Relaxed structures: I4/mmm TiAl3(112) on Fm-3m CdO(100)

2 cells of TiAl3(112) on 5 of CdO(100), with [3-1-1] along [01-3]; the film is strained by +4.1% and −2.5% in the plane and −0.3% along its normal. The learned potential PET-MAD placed the film on the substrate, for up to three pairs of terminations. DFT then relaxed up to 6 Å on each side of the interface, with the rest of the substrate held and the rest of the film rigid, and the same atoms of each slab alone.

The interface (36 Al, 50 Cd, 50 O and 12 Ti atoms), relaxed in r2SCAN+rVV10:
148
Lattice="3.3274 6.6548 0 -6.6548 3.3274 0 0 0 50.4" pbc="T T F"
Cd -1.663 1.662 7.518
O -3.328 3.326 7.511
O 0 3.326 7.511
Cd -4.99 4.989 7.518
Cd -1.663 4.989 7.518
Cd 1.665 4.989 7.518
O -3.328 6.654 7.511
O 0 6.654 7.511
O 3.327 6.654 7.511
Cd -1.663 8.317 7.518
Cd -3.33 3.325 9.842
Cd -0.003 3.325 9.842
Cd -3.33 6.653 9.842
Cd -0.003 6.653 9.842
Cd 3.325 6.653 9.842
O -1.668 1.662 9.854
O -4.995 4.989 9.854
O -1.668 4.989 9.854
O 1.66 4.989 9.854
O -1.668 8.317 9.854
O 0 0 12.182
Cd -1.664 1.664 12.182
O -3.327 3.327 12.182
O 0 3.327 12.182
Cd -4.991 4.991 12.182
Cd -1.664 4.991 12.182
Cd 1.664 4.991 12.182
O -3.327 6.655 12.182
O 0 6.655 12.182
Cd -1.664 8.319 12.182
Cd 0 0 14.535
O -1.664 1.664 14.535
Cd -3.327 3.327 14.535
Cd 0 3.327 14.535
O -4.991 4.991 14.535
O -1.664 4.991 14.535
O 1.664 4.991 14.535
Cd -3.327 6.655 14.535
Cd 0 6.655 14.535
O -1.664 8.319 14.535
O 0 0 16.888
Cd -1.664 1.664 16.888
O -3.327 3.327 16.888
O 0 3.327 16.888
Cd -4.991 4.991 16.888
Cd -1.664 4.991 16.888
Cd 1.664 4.991 16.888
O -3.327 6.655 16.888
O 0 6.655 16.888
Cd -1.664 8.319 16.888
Cd 0 0 19.241
O -1.664 1.664 19.241
Cd -3.327 3.327 19.241
Cd 0 3.327 19.241
O -4.991 4.991 19.241
O -1.664 4.991 19.241
O 1.664 4.991 19.241
Cd -3.327 6.655 19.241
Cd 0 6.655 19.241
O -1.664 8.319 19.241
O 0 0 21.593
Cd -1.664 1.664 21.593
O -3.327 3.327 21.593
O 0 3.327 21.593
Cd -4.991 4.991 21.593
Cd -1.664 4.991 21.593
Cd 1.664 4.991 21.593
O -3.327 6.655 21.593
O 0 6.655 21.593
Cd -1.664 8.319 21.593
Cd 0 0 23.946
O -1.664 1.664 23.946
Cd -3.327 3.327 23.946
Cd 0 3.327 23.946
O -4.991 4.991 23.946
O -1.664 4.991 23.946
O 1.664 4.991 23.946
Cd -3.327 6.655 23.946
Cd 0 6.655 23.946
O -1.664 8.319 23.946
Cd -1.651 1.639 26.249
Cd -1.625 4.969 26.217
O -3.407 3.339 26.295
O 0.012 3.27 26.324
Cd -5.016 4.984 26.253
Cd 1.666 4.995 26.301
O -3.311 6.711 26.293
O 0.022 6.66 26.279
Cd -1.666 8.317 26.268
O -3.315 9.967 26.468
O -1.688 4.956 28.435
Cd -3.015 3.005 28.532
Cd -3.426 6.359 28.531
Cd 0.109 6.545 28.718
Cd 0.269 3.595 28.845
Cd -0.239 0.588 28.854
O -1.898 2.846 30.539
O -3.529 7.665 30.49
O -3.757 4.904 30.633
O -1.072 8.809 30.554
Al -4.609 6.442 31.324
Al -2.851 1.529 31.45
Al -4.888 3.673 31.491
Al 2.562 6.031 31.506
Ti -0.375 2.305 31.627
Al -2.314 4.352 31.59
Al 0.046 5.406 31.62
Ti -1.987 7.446 31.646
Al -1.231 0.855 33.832
Ti 1.679 4.597 33.793
Al -5.383 5.024 33.828
Al -2.489 8.815 33.842
Ti -3.303 2.95 33.888
Al -0.803 3.743 33.874
Al -2.887 5.859 33.851
Al -0.386 6.718 33.893
Al -1.696 2.271 36.121
Al 0.812 3.108 36.121
Ti -6.268 3.516 36.121
Al -3.775 4.349 36.119
Ti -1.277 5.18 36.121
Al 1.216 6.013 36.119
Al -3.36 7.262 36.121
Al -0.852 8.099 36.121
Al -0.09 1.612 38.393
Al -4.665 2.861 38.395
Al -2.158 3.698 38.395
Al 0.326 4.525 38.395
Ti -4.246 5.77 38.395
Al -1.754 6.603 38.393
Ti 0.745 7.434 38.395
Al -3.821 8.689 38.395
Al -3.044 2.166 40.623
Al -4.707 7.157 40.623
Ti -0.565 3.049 40.718
Al -5.126 4.287 40.66
Al -2.648 5.111 40.66
Al -0.135 5.951 40.66
Al 2.343 6.775 40.66
Ti -2.229 8.04 40.718
Ti -3.506 3.558 42.847
Ti 1.485 5.222 42.847
Al -1.484 1.539 42.929
Al 1.069 2.397 42.93
Al -3.147 6.53 42.929
Al -0.595 7.388 42.93
Al -1.097 4.652 42.964
Al -2.761 9.643 42.964

The strained slab of I4/mmm TiAl3(112) alone (36 Al and 12 Ti atoms), relaxed in r2SCAN+rVV10:
48
Lattice="3.3274 6.6548 0 -6.6548 3.3274 0 0 0 25.6" pbc="T T F"
Al -4.414 6.3 7.045
Al 0.576 7.966 7.044
Al -4.929 3.56 7.124
Al -2.36 4.413 7.123
Al 0.062 5.225 7.125
Al 2.631 6.078 7.123
Ti -0.34 2.394 7.228
Ti -2.004 7.385 7.228
Ti -3.284 2.905 9.322
Ti 1.708 4.568 9.321
Al -1.202 0.849 9.392
Al -0.802 3.78 9.439
Al -5.381 5.003 9.392
Al -2.865 5.84 9.392
Al -0.39 6.667 9.393
Al -2.466 8.771 9.439
Al -1.686 2.262 11.663
Al 0.822 3.099 11.663
Ti -6.258 3.507 11.663
Al -3.766 4.34 11.661
Ti -1.267 5.171 11.663
Al 1.225 6.004 11.661
Al -3.35 7.253 11.663
Al -0.842 8.09 11.663
Al -0.081 1.603 13.935
Al -4.656 2.852 13.937
Al -2.148 3.689 13.937
Al 0.335 4.516 13.937
Ti -4.237 5.762 13.937
Al -1.744 6.595 13.935
Ti 0.754 7.425 13.937
Al -3.812 8.68 13.937
Al -3.034 2.157 16.165
Al -5.116 4.278 16.202
Al -2.639 5.102 16.202
Al -0.125 5.942 16.202
Al 2.352 6.766 16.202
Al -4.698 7.148 16.165
Ti -0.556 3.04 16.26
Ti -2.219 8.031 16.26
Ti -3.496 3.55 18.389
Ti 1.495 5.213 18.389
Al -1.474 1.53 18.471
Al 1.078 2.388 18.471
Al -1.087 4.643 18.506
Al -3.138 6.521 18.471
Al -0.585 7.379 18.471
Al -2.751 9.634 18.506
